Relaxed structures from a DFT study of these cases:
- Ta (Im-3m)
- pseudomorphic Ta on Pt(111)

They can include metastable forms and reference structures, such as a clean host or a free molecule. Learned potentials proposed many of the starting structures, and made any amorphous part.

Whole layers (Pt8Ta, net moment 1.2 μB), relaxed in r2SCAN+rVV10 with the first 2 atoms held:
9
Lattice="2.7759 0 0 1.3879 2.404 0 0 0 37.9" pbc="T T F"
Pt 1.388 0.801 2
Pt 2.776 1.603 4.266
Pt 0 0 6.521
Pt 1.387 0.801 8.78
Pt 2.775 1.602 11.045
Pt 4.162 2.403 13.317
Pt 1.386 0.801 15.614
Pt 2.774 1.602 17.984
Ta 4.162 2.403 20.202

Whole layers (Pt8Ta, net moment 0.7 μB), relaxed in r2SCAN+rVV10 with the first 2 atoms held:
9
Lattice="2.7759 0 0 1.3879 2.404 0 0 0 37.9" pbc="T T F"
Pt 1.388 0.801 2
Pt 2.776 1.603 4.266
Pt 2.775 0 6.52
Pt 1.387 0.801 8.778
Pt 2.775 1.602 11.042
Pt 4.163 2.403 13.313
Pt 1.387 0.801 15.6
Pt 2.775 1.602 17.965
Ta 1.387 0.801 20.185

Whole layers (Pt8Ta), relaxed in PBEsol with the first 2 atoms held:
9
Lattice="2.7707 0 0 1.3854 2.3995 0 0 0 37.8295" pbc="T T F"
Pt 1.385 0.8 1.996
Pt 2.771 1.6 4.259
Pt 0 0 6.508
Pt 1.385 0.8 8.762
Pt 2.771 1.6 11.021
Pt 0 0 13.287
Pt 1.385 0.8 15.573
Pt 2.771 1.599 17.93
Ta 0 0 20.147

Whole layers (Pt8Ta), relaxed in rev-vdW-DF2 with the first 2 atoms held:
9
Lattice="2.7964 0 0 1.3982 2.4218 0 0 0 38.1801" pbc="T T F"
Pt 1.398 0.807 2.015
Pt 2.796 1.615 4.298
Pt 1.398 2.421 6.568
Pt 1.398 0.807 8.843
Pt 2.796 1.615 11.123
Pt 0 0 13.41
Pt 1.398 0.807 15.72
Pt 2.797 1.615 18.103
Ta 0 0 20.328

Whole layers (Pt8Ta, net moment 0.4 μB), relaxed in RPBE with the first 2 atoms held:
9
Lattice="2.8235 0 0 1.4117 2.4452 0 0 0 38.5496" pbc="T T F"
Pt 1.412 0.815 2.034
Pt 2.823 1.63 4.34
Pt 1.411 2.445 6.631
Pt 1.411 0.815 8.927
Pt 2.823 1.63 11.229
Pt 4.235 2.445 13.538
Pt 1.411 0.815 15.873
Pt 2.823 1.63 18.288
Ta 4.234 2.445 20.526

Whole layers (Pt8Ta2, net moment 0.2 μB), relaxed in r2SCAN+rVV10 with the first 2 atoms held:
10
Lattice="2.7759 0 0 1.3879 2.404 0 0 0 37.9" pbc="T T F"
Pt 1.388 0.801 2
Pt 2.776 1.603 4.266
Pt 2.775 0 6.521
Pt 1.385 0.799 8.779
Pt 2.772 1.601 11.043
Pt 4.158 2.401 13.314
Pt 1.382 0.798 15.61
Pt 2.77 1.599 17.982
Ta 4.158 2.4 20.222
Ta 1.381 0.798 22.802

Whole layers (Pt8Ta2, net moment 0.4 μB), relaxed in r2SCAN+rVV10 with the first 2 atoms held:
10
Lattice="2.7759 0 0 1.3879 2.404 0 0 0 37.9" pbc="T T F"
Pt 1.388 0.801 2
Pt 2.776 1.603 4.266
Pt 0 0 6.521
Pt 1.388 0.801 8.779
Pt 2.775 1.603 11.043
Pt 2.775 0 13.314
Pt 1.387 0.801 15.61
Pt 2.775 1.602 17.988
Ta 4.163 2.404 20.221
Ta 2.774 1.602 22.805

Whole layers (Pt8Ta2, net moment 0.2 μB), relaxed in r2SCAN+rVV10 with the first 2 atoms held:
10
Lattice="2.7759 0 0 1.3879 2.404 0 0 0 37.9" pbc="T T F"
Pt 1.388 0.801 2
Pt 2.776 1.603 4.266
Pt 2.775 0.005 6.521
Pt 1.388 0.812 8.779
Pt 2.776 1.619 11.043
Pt 2.776 0.021 13.315
Pt 1.389 0.829 15.61
Pt 2.778 1.625 17.983
Ta 2.777 0.033 20.214
Ta 1.389 0.004 22.692

Whole layers (Pt8Ta2), relaxed in PBEsol with the first 2 atoms held:
10
Lattice="2.7707 0 0 1.3854 2.3995 0 0 0 37.8295" pbc="T T F"
Pt 1.385 0.8 1.996
Pt 2.771 1.6 4.259
Pt 2.771 0.002 6.508
Pt 1.385 0.803 8.761
Pt 2.771 1.605 11.021
Pt 2.771 0.008 13.287
Pt 1.385 0.813 15.574
Pt 2.771 1.606 17.936
Ta 2.771 0.021 20.165
Ta 2.771 2.388 22.64

Whole layers (Pt8Ta2), relaxed in rev-vdW-DF2 with the first 2 atoms held:
10
Lattice="2.7964 0 0 1.3982 2.4218 0 0 0 38.1801" pbc="T T F"
Pt 1.398 0.807 2.015
Pt 2.796 1.615 4.298
Pt 1.398 2.421 6.569
Pt 1.398 0.805 8.842
Pt 2.796 1.612 11.123
Pt 1.398 2.419 13.41
Pt 1.398 0.808 15.72
Pt 2.796 1.607 18.108
Ta 2.796 0.006 20.346
Ta 2.796 2.397 22.825

Whole layers (Pt8Ta2), relaxed in RPBE with the first 2 atoms held:
10
Lattice="2.8235 0 0 1.4117 2.4452 0 0 0 38.5496" pbc="T T F"
Pt 1.412 0.815 2.034
Pt 2.823 1.63 4.34
Pt 1.412 2.442 6.631
Pt 1.412 0.808 8.927
Pt 2.824 1.621 11.229
Pt 1.412 2.434 13.539
Pt 1.412 0.807 15.872
Pt 2.823 1.614 18.292
Ta 1.412 2.441 20.545
Ta 2.823 2.414 23.044

Whole layers (Pt8Ta3, net moment 0.4 μB), relaxed in r2SCAN+rVV10 with the first 2 atoms held:
11
Lattice="2.7759 0 0 1.3879 2.404 0 0 0 37.9" pbc="T T F"
Pt 1.388 0.801 2
Pt 2.776 1.603 4.266
Pt 4.162 2.403 6.521
Pt 1.383 0.799 8.779
Pt 2.768 1.6 11.043
Pt 4.155 2.399 13.314
Pt 1.377 0.794 15.611
Pt 2.76 1.594 17.989
Ta 4.149 2.396 20.217
Ta 2.757 1.594 22.822
Ta 4.148 2.398 25.396

Whole layers (Pt8Ta3, net moment 0.1 μB), relaxed in r2SCAN+rVV10 with the first 2 atoms held:
11
Lattice="2.7759 0 0 1.3879 2.404 0 0 0 37.9" pbc="T T F"
Pt 1.388 0.801 2
Pt 2.776 1.603 4.266
Pt 1.388 2.403 6.521
Pt 1.388 0.8 8.778
Pt 2.776 1.6 11.043
Pt 1.389 2.399 13.314
Pt 1.385 0.795 15.609
Pt 2.776 1.595 17.986
Ta 1.386 2.388 20.216
Ta 2.094 1.189 22.759
Ta 0.71 1.186 25.256

Whole layers (Pt8Ta3), relaxed in r2SCAN+rVV10 with the first 2 atoms held:
11
Lattice="2.7759 0 0 1.3879 2.404 0 0 0 37.9" pbc="T T F"
Pt 1.388 0.801 2
Pt 2.776 1.603 4.266
Pt 1.387 2.403 6.521
Pt 1.386 0.799 8.778
Pt 2.774 1.601 11.042
Pt 1.387 2.403 13.314
Pt 1.386 0.804 15.608
Pt 2.777 1.602 17.985
Ta 0.007 0.006 20.215
Ta 2.787 2.397 22.757
Ta 0.711 1.193 25.256

Whole layers (Pt8Ta3), relaxed in PBEsol with the first 2 atoms held:
11
Lattice="2.7707 0 0 1.3854 2.3995 0 0 0 37.8295" pbc="T T F"
Pt 1.385 0.8 1.996
Pt 2.771 1.6 4.259
Pt 0 0 6.508
Pt 1.385 0.8 8.762
Pt 2.77 1.599 11.022
Pt 1.385 2.398 13.288
Pt 1.383 0.798 15.574
Pt 2.772 1.597 17.94
Ta 1.383 2.388 20.169
Ta 2.096 1.195 22.708
Ta 0.713 1.191 25.197

Whole layers (Pt8Ta3), relaxed in rev-vdW-DF2 with the first 2 atoms held:
11
Lattice="2.7964 0 0 1.3982 2.4218 0 0 0 38.1801" pbc="T T F"
Pt 1.398 0.807 2.015
Pt 2.796 1.615 4.298
Pt 0 0 6.569
Pt 1.399 0.808 8.842
Pt 2.797 1.615 11.123
Pt 1.399 2.421 13.41
Pt 1.396 0.806 15.719
Pt 2.799 1.612 18.111
Ta 1.397 2.41 20.348
Ta 2.114 1.209 22.893
Ta 0.718 1.206 25.389

Whole layers (Pt8Ta3), relaxed in RPBE with the first 2 atoms held:
11
Lattice="2.8235 0 0 1.4117 2.4452 0 0 0 38.5496" pbc="T T F"
Pt 1.412 0.815 2.034
Pt 2.823 1.63 4.34
Pt 1.412 2.445 6.631
Pt 1.412 0.814 8.927
Pt 2.824 1.629 11.229
Pt 1.412 2.442 13.539
Pt 1.409 0.811 15.872
Pt 2.825 1.626 18.296
Ta 1.408 2.433 20.549
Ta 2.126 1.213 23.12
Ta 0.718 1.209 25.637

Whole layers (Pt8Ta), relaxed in r2SCAN+rVV10 with the first 2 atoms held:
9
Lattice="2.7759 0 0 1.3879 2.404 0 0 0 37.9" pbc="T T F"
Pt 1.388 0.801 2
Pt 2.776 1.603 4.266
Pt 0 0 6.52
Pt 1.388 0.802 8.778
Pt 2.777 1.603 11.049
Pt 0.001 0 13.347
Pt 1.389 0.802 15.708
Ta 2.776 1.603 17.958
Pt 0.001 0 20.195

Whole layers (Pt8Ta), relaxed in r2SCAN+rVV10 with the first 2 atoms held:
9
Lattice="2.7759 0 0 1.3879 2.404 0 0 0 37.9" pbc="T T F"
Pt 1.388 0.801 2
Pt 2.776 1.603 4.266
Pt 1.391 2.4 6.521
Pt 1.394 0.792 8.778
Pt 2.785 1.59 11.048
Pt 1.398 2.389 13.347
Pt 1.397 0.785 15.715
Ta 2.785 1.587 17.948
Pt 1.397 0.786 20.16

Whole layers (Pt8Ta), relaxed in PBEsol with the first 2 atoms held:
9
Lattice="2.7707 0 0 1.3854 2.3995 0 0 0 37.8295" pbc="T T F"
Pt 1.385 0.8 1.996
Pt 2.771 1.6 4.259
Pt 2.767 0.005 6.507
Pt 1.379 0.809 8.759
Pt 2.762 1.612 11.023
Pt 2.76 0.015 13.313
Pt 1.374 0.816 15.672
Ta 2.759 1.616 17.904
Pt 1.374 0.817 20.113

Whole layers (Pt8Ta), relaxed in rev-vdW-DF2 with the first 2 atoms held:
9
Lattice="2.7964 0 0 1.3982 2.4218 0 0 0 38.1801" pbc="T T F"
Pt 1.398 0.807 2.015
Pt 2.796 1.615 4.298
Pt 2.795 0.002 6.567
Pt 1.395 0.811 8.84
Pt 2.792 1.62 11.125
Pt 2.792 0.007 13.438
Pt 1.393 0.815 15.821
Ta 2.791 1.623 18.061
Pt 1.393 0.815 20.278

Whole layers (Pt8Ta), relaxed in RPBE with the first 2 atoms held:
9
Lattice="2.8235 0 0 1.4117 2.4452 0 0 0 38.5496" pbc="T T F"
Pt 1.412 0.815 2.034
Pt 2.823 1.63 4.34
Pt 2.817 0.008 6.63
Pt 1.399 0.832 8.925
Pt 2.807 1.653 11.233
Pt 2.805 0.026 13.57
Pt 1.393 0.842 15.984
Ta 2.805 1.657 18.239
Pt 1.393 0.843 20.475
